Relaxed point defects in Al4Ga2O9 (C2/m)

Each is one defect in a periodic cell, named by the atoms that it adds and removes. Nearby atoms may have rearranged, and its site needn't be the most stable one. Unless it was free, the lattice is the bulk crystal's, which may come from another functional.

One O vacancy (Al32Ga16O71), relaxed in r2SCAN:
119
Lattice="-1.3921 8.8184 5.5169 -1.3921 -8.8184 5.5169 7.7624 0 16.5429" pbc="T T T"
O 1.271 0 3.138
O -1.013 -1.421 4.097
O -1.013 1.421 4.097
Ga -0.014 -2.932 4.393
Al -0.018 0 4.393
Ga -0.014 2.932 4.393
O 0.393 0 6.111
O 0.418 -2.935 6.162
O 0.418 2.935 6.162
O -1.748 -1.433 6.938
O -1.748 1.433 6.938
O -1.73 -4.406 6.957
O -1.73 4.406 6.957
Al 0.09 -7.358 7.269
Al 0.103 -4.409 7.282
Al 0.085 -1.462 7.266
Al 0.085 1.462 7.266
Al 0.103 4.409 7.282
Al 0.09 7.358 7.269
O 1.884 -1.464 7.935
O 1.884 1.464 7.935
O -0.071 -5.867 8.618
O -0.062 -2.95 8.612
O -0.114 0 8.639
O -0.062 2.95 8.612
O -0.071 5.867 8.618
Al 1.744 -2.944 9.301
Al 1.702 0 9.278
Al 1.744 2.944 9.301
O -2.38 -1.424 9.617
O 3.528 0 9.61
O -2.38 1.424 9.617
Ga -1.39 -2.938 9.913
Al -1.39 0 9.918
Ga -1.39 2.938 9.913
O 1.419 -7.342 10.39
O 1.426 -4.402 10.436
O 1.402 -1.474 10.39
O 1.402 1.474 10.39
O 1.426 4.402 10.436
O 1.419 7.342 10.39
O -1.001 0 11.637
O -0.989 -2.94 11.684
O -0.989 2.94 11.684
Ga 1.833 -7.314 12.161
Al 1.826 -4.326 12.158
Ga 1.902 -1.23 12.176
Ga 1.902 1.23 12.176
Al 1.826 4.326 12.158
Ga 1.833 7.314 12.161
O 2.806 -5.78 12.458
O 2.793 -2.875 12.459
O 2.793 2.875 12.459
O 2.806 5.78 12.458
Al 4.614 -2.931 12.787
Al 4.832 0 12.828
Al 4.614 2.931 12.787
O 0.536 -4.397 13.424
O 0.536 4.397 13.424
O 0.485 -1.465 13.462
O 0.485 1.465 13.462
O 4.514 -1.415 14.117
O 4.514 1.415 14.117
O 4.459 -4.389 14.164
O 4.459 4.389 14.164
Al 0.359 -2.948 14.789
Al 0.316 0 14.78
Al 0.359 2.948 14.789
O 2.169 0 15.036
O 2.191 -5.833 15.126
O 2.196 -2.993 15.131
O 2.196 2.993 15.131
O 2.191 5.833 15.126
Ga 3.165 -7.345 15.412
Al 3.17 -4.415 15.433
Ga 3.169 -1.479 15.421
Ga 3.169 1.479 15.421
Al 3.17 4.415 15.433
Ga 3.165 7.345 15.412
O 5.963 -2.928 15.905
O 6.007 0 15.949
O 5.963 2.928 15.905
O 3.543 -7.391 17.204
O 3.571 -4.438 17.154
O 3.587 -1.484 17.193
O 3.587 1.484 17.193
O 3.571 4.438 17.154
O 3.543 7.391 17.204
Ga 6.405 -2.931 17.68
Al 6.413 0 17.674
Ga 6.405 2.931 17.68
O 7.394 -1.422 17.975
O 1.457 0 17.979
O 7.394 1.422 17.975
Al 3.241 -2.97 18.295
Al 3.275 0 18.303
Al 3.241 2.97 18.295
O 5.104 0 18.927
O 5.051 -5.895 18.967
O 5.052 -2.956 18.967
O 5.052 2.956 18.967
O 5.051 5.895 18.967
O 3.114 -1.463 19.642
O 3.114 1.463 19.642
Al 4.954 -7.352 20.333
Al 4.893 -4.412 20.306
Al 4.922 -1.46 20.31
Al 4.922 1.46 20.31
Al 4.893 4.412 20.306
Al 4.954 7.352 20.333
O 6.712 -4.411 20.63
O 6.712 4.411 20.63
O 4.561 -2.93 21.42
O 4.561 2.93 21.42
O 4.593 0 21.469
Ga 5.006 -2.932 23.191
Al 5.067 0 23.171
Ga 5.006 2.932 23.191
O 3.783 0 24.452
